Relaxed structures: Cmcm YSi(111) on P63mc AlN(10-10)

3 cells of YSi(111) on 6 of AlN(10-10), with [10-1] along [1-21-3]; the film is strained by +3.1% and −4.5% in the plane and +0.7% along its normal. The learned potential PET-MAD placed the film on the substrate, for up to three pairs of terminations. DFT then relaxed up to 6 Å on each side of the interface, with the rest of the substrate held and the rest of the film rigid, and the same atoms of each slab alone.

The interface (84 Al, 84 N, 30 Si and 30 Y atoms), relaxed in r2SCAN+rVV10:
228
Lattice="3.1016 4.9718 0 -12.4063 9.9436 0 0 0 44.8" pbc="T T F"
N -3.103 3.088 6.903
N -0.002 3.088 6.903
N -9.306 8.06 6.903
N -6.205 8.06 6.903
N -3.103 8.06 6.903
N -9.306 13.031 6.903
Al -3.104 4.838 7.099
Al -0.003 4.838 7.099
Al -9.308 9.81 7.099
Al -6.206 9.81 7.099
Al -3.104 9.81 7.099
Al -9.308 14.782 7.099
Al -1.552 2.504 7.669
Al 1.55 2.504 7.669
N -4.655 5.576 7.732
N -1.553 5.576 7.732
N 1.548 5.576 7.732
Al -7.755 7.476 7.669
Al -4.653 7.476 7.669
Al -1.552 7.476 7.669
N -10.858 10.548 7.732
N -7.757 10.548 7.732
N -4.655 10.548 7.732
Al -7.755 12.448 7.669
N -1.552 3.065 9.542
N 1.55 3.065 9.542
N -7.755 8.037 9.542
N -4.654 8.037 9.542
N -1.552 8.037 9.542
N -7.755 13.008 9.542
Al -4.654 4.949 9.578
Al -1.552 4.949 9.578
Al 1.55 4.949 9.578
Al -10.857 9.921 9.578
Al -7.755 9.921 9.578
Al -4.654 9.921 9.578
N -0.002 0.586 10.428
Al -3.103 2.49 10.425
Al -0.001 2.49 10.425
N -6.205 5.558 10.428
N -3.103 5.558 10.428
N -0.002 5.558 10.428
Al -9.306 7.461 10.425
Al -6.204 7.461 10.425
Al -3.103 7.461 10.425
N -9.306 10.53 10.428
N -6.205 10.53 10.428
Al -9.306 12.433 10.425
N -3.102 3.066 12.223
N 0 3.066 12.223
Al -3.102 4.963 12.223
Al 0 4.963 12.223
N -9.305 8.038 12.223
N -6.203 8.038 12.223
N -3.102 8.038 12.223
Al -9.305 9.935 12.223
Al -6.203 9.935 12.223
Al -3.102 9.935 12.223
N -9.305 13.01 12.223
Al -9.305 14.907 12.223
Al -1.551 2.478 13.118
N -4.652 5.552 13.118
N -1.551 5.552 13.118
N 1.551 5.552 13.118
Al -7.754 7.449 13.118
Al -4.652 7.449 13.118
Al -1.551 7.449 13.118
N -10.855 10.524 13.118
N -7.754 10.524 13.118
N -4.652 10.524 13.118
Al -10.855 12.421 13.118
Al -7.754 12.421 13.118
N -1.551 3.066 14.909
N 1.551 3.066 14.909
Al -4.652 4.963 14.909
Al -1.551 4.963 14.909
Al 1.551 4.963 14.909
N -7.754 8.038 14.909
N -4.652 8.038 14.909
N -1.551 8.038 14.909
Al -10.856 9.935 14.909
Al -7.754 9.935 14.909
Al -4.652 9.935 14.909
N -7.754 13.01 14.909
N 0 0.58 15.804
Al 0 2.478 15.804
N -6.203 5.552 15.804
N -3.102 5.552 15.804
N 0 5.552 15.804
Al -6.203 7.449 15.804
Al -3.102 7.449 15.804
Al 0 7.449 15.804
N -9.305 10.524 15.804
N -6.203 10.524 15.804
Al -9.305 12.421 15.804
Al -6.203 12.421 15.804
N -3.102 3.066 17.595
N 0 3.066 17.595
Al -3.102 4.963 17.595
Al 0 4.963 17.595
N -9.305 8.038 17.595
N -6.203 8.038 17.595
N -3.102 8.038 17.595
Al -9.305 9.935 17.595
Al -6.203 9.935 17.595
Al -3.102 9.935 17.595
N -9.305 13.01 17.595
Al -9.305 14.907 17.595
Al -1.551 2.478 18.49
N -4.652 5.552 18.49
N -1.551 5.552 18.49
N 1.551 5.552 18.49
Al -7.754 7.449 18.49
Al -4.652 7.449 18.49
Al -1.551 7.449 18.49
N -10.855 10.524 18.49
N -7.754 10.524 18.49
N -4.652 10.524 18.49
Al -10.855 12.421 18.49
Al -7.754 12.421 18.49
N -1.542 3.047 20.302
N 1.554 3.075 20.296
Al -1.555 4.948 20.285
Al -4.651 4.958 20.274
Al 1.563 4.971 20.29
N -4.662 8.036 20.28
N -1.567 8.027 20.265
N -7.741 8.059 20.266
Al -4.671 9.936 20.271
Al -10.838 9.951 20.301
Al -7.748 9.954 20.303
N -7.75 13.026 20.284
N -6.214 5.574 21.099
Al -3.117 7.399 21.136
Al -0.029 7.434 21.141
Al -9.278 7.456 21.142
N 0.006 0.588 21.218
Al 0.021 2.477 21.197
N -3.095 5.511 21.191
N 0.004 5.533 21.183
Al -6.213 7.471 21.191
N -6.196 10.53 21.207
N -9.299 10.562 21.2
Al -9.295 12.441 21.186
Al -3.147 9.899 22.831
N -3.183 3.027 22.928
N -3.142 7.996 22.904
N -9.211 8.133 22.875
Al -3.132 4.925 23.047
Al -0.034 4.961 22.981
N -6.208 8.076 23.031
Al -12.375 9.957 23.03
Al -9.233 10.02 23.032
N -9.298 13.049 23.002
N 0.012 3.058 23.061
Al -6.164 9.981 23.075
Al -1.644 2.429 23.707
N -4.747 5.48 23.738
Al -7.635 12.563 23.737
Al -4.656 7.336 23.794
Al -1.645 7.357 23.818
N -1.535 5.479 23.932
N 1.527 5.518 23.885
Al -7.766 7.403 23.87
N -10.832 10.516 23.95
N -4.557 10.514 23.857
N -7.707 10.712 23.887
Al -10.797 12.386 23.951
Y -5.872 5.009 25.739
Si 1.553 6.088 25.709
Y -0.566 3.879 25.99
Si -8.997 8.256 26.003
Si -3.769 7.197 26.188
Y -7.94 11.107 26.18
Y -11.254 10.178 26.299
Si -10.204 12.943 26.661
Y -0.9 7.17 26.814
Si -3.065 5.003 26.948
Y -6.128 8.512 26.851
Si -5.134 11.29 27.058
Si 0.545 2.694 28.547
Si -4.596 4.413 28.725
Y 1.588 5.509 28.66
Si -6.762 10.862 28.804
Y -8.839 8.737 28.906
Y -3.59 7.277 28.992
Y -1.685 4.363 29.454
Y -9.003 12.557 29.454
Y -6.901 5.954 29.56
Si -11.079 10.43 29.576
Si -0.633 7.208 29.675
Si -5.89 8.783 29.723
Si 2.832 5.031 31.475
Si -2.337 6.688 31.475
Si -7.507 8.345 31.475
Y 0.77 2.902 31.646
Y -4.399 4.559 31.646
Y -6.467 11.188 31.646
Y 0.574 6.673 32.274
Y -4.595 8.33 32.274
Y -9.765 9.988 32.274
Si -1.488 4.543 32.446
Si -6.658 6.2 32.446
Si -8.725 12.829 32.446
Si -3.116 4.08 34.237
Si -5.184 10.709 34.237
Si -10.353 12.366 34.237
Y -0.019 0.295 34.408
Y -2.086 6.924 34.408
Y -7.256 8.582 34.408
Y -0.199 4.066 35.016
Y -5.369 5.723 35.016
Y -7.436 12.352 35.016
Si -2.283 1.942 35.202
Si -4.351 8.571 35.202
Si -9.52 10.229 35.202
Y -2.897 4.352 37.143
Si -0.775 6.424 37.076
Si -5.944 8.081 37.076
Si -11.113 9.738 37.076
Y -4.965 10.981 37.143
Y -10.134 12.638 37.143
Y -1.059 1.43 37.766
Y -3.127 8.059 37.766
Y -8.296 9.716 37.766
Si -0.06 4.239 37.977
Si -5.229 5.896 37.977
Si -7.297 12.525 37.977

The strained slab of Cmcm YSi(111) alone (30 Si and 30 Y atoms), relaxed in r2SCAN+rVV10:
60
Lattice="3.1016 4.9718 0 -12.4063 9.9436 0 0 0 25.6" pbc="T T F"
Si 1.46 5.308 6.764
Si -3.709 6.965 6.764
Si -8.879 8.622 6.764
Y -0.652 3.194 6.975
Y -5.821 4.851 6.975
Y -7.889 11.48 6.975
Y -0.881 6.897 7.612
Y -6.05 8.555 7.612
Y -11.22 10.212 7.612
Si -3.009 4.804 7.662
Si -5.077 11.433 7.662
Si -10.246 13.09 7.662
Si 0.553 2.675 9.553
Si -4.616 4.332 9.553
Si -6.684 10.962 9.553
Y 1.582 5.526 9.719
Y -3.588 7.184 9.719
Y -8.757 8.841 9.719
Y -1.709 4.322 10.338
Y -6.878 5.979 10.338
Y -8.946 12.608 10.338
Si -0.67 7.16 10.508
Si -5.84 8.817 10.508
Si -11.009 10.475 10.508
Si 2.868 5.035 12.318
Si -2.301 6.692 12.318
Si -7.47 8.349 12.318
Y 0.806 2.906 12.489
Y -4.363 4.563 12.489
Y -6.431 11.192 12.489
Y 0.61 6.677 13.118
Y -4.559 8.334 13.118
Y -9.729 9.992 13.118
Si -1.452 4.547 13.289
Si -6.622 6.204 13.289
Si -8.689 12.833 13.289
Si -3.08 4.084 15.081
Si -5.147 10.713 15.081
Si -10.317 12.37 15.081
Y 0.018 0.299 15.251
Y -2.05 6.928 15.251
Y -7.219 8.585 15.251
Y -0.163 4.07 15.86
Y -5.333 5.727 15.86
Y -7.4 12.356 15.86
Si -2.247 1.946 16.046
Si -4.315 8.575 16.046
Si -9.484 10.232 16.046
Si -0.739 6.428 17.919
Si -5.908 8.085 17.919
Si -11.077 9.742 17.919
Y -2.861 4.356 17.986
Y -4.929 10.985 17.986
Y -10.098 12.642 17.986
Y -1.023 1.434 18.61
Y -3.091 8.063 18.61
Y -8.26 9.72 18.61
Si -0.023 4.243 18.82
Si -5.193 5.9 18.82
Si -7.26 12.529 18.82
